Relaxed crystal structures

Na2ThF6 (P-62m), relaxed in r2SCAN:
{"group": "P-62m", "cell": {"a": 5.947, "c": 3.822}, "sites": [["Th", "1a", 0, 0, 0], ["Na", "2d", "1/3", "2/3", 0.5], ["F", "3f", 0.6175, 0, 0], ["F", "3g", 0.2532, 0, 0.5]]}

Na3AsF6 (C2/m), relaxed in r2SCAN:
{"group": "C2/m", "cell": {"a": 6.44, "b": 6.511, "c": 13.742, "beta": 97.87}, "sites": [["Na", "2a", 0, 0, 0], ["Na", "2b", 0, 0.5, 0], ["Na", "8j", 0.2995, 0.2504, 0.1697], ["As", "4i", 0.1319, 0, 0.3686], ["F", "4e", 0.25, 0.25, 0], ["F", "4i", 0.0513, 0, 0.1783], ["F", "4i", 0.5477, 0, 0.1631], ["F", "8j", 0.3006, 0.1952, 0.3389], ["F", "4i", 0.241, 0, 0.4919]]}

Na3SbF6 (C2/m), relaxed in r2SCAN:
{"group": "C2/m", "cell": {"a": 6.449, "b": 6.561, "c": 14.607, "beta": 101.5}, "sites": [["Na", "4i", 0.252, 0, 0.0044], ["Na", "8j", 0.0727, 0.2506, 0.1613], ["Sb", "4i", 0.3821, 0, 0.3599], ["F", "4g", 0, 0.25, 0], ["F", "4i", 0.3325, 0, 0.179], ["F", "4i", 0.8172, 0, 0.1494], ["F", "8j", 0.1691, 0.2095, 0.3178], ["F", "4i", 0.2802, 0, 0.4769]]}

Na3AsF6 (Aem2), relaxed in r2SCAN:
{"group": "Aem2", "cell": {"a": 13.535, "b": 6.513, "c": 6.433}, "sites": [["Na", "4c", 0.0032, 0.25, 0.25], ["Na", "8d", 0.1704, 0.5007, -0.0001], ["As", "4c", 0.3723, 0.25, 0.2187], ["F", "4a", 0, 0, 0], ["F", "4c", 0.1819, 0.25, 0.2509], ["F", "4c", 0.1614, 0.25, 0.75], ["F", "8d", 0.3399, 0.4453, 0.0432], ["F", "4c", 0.4949, 0.25, 0.1349]]}
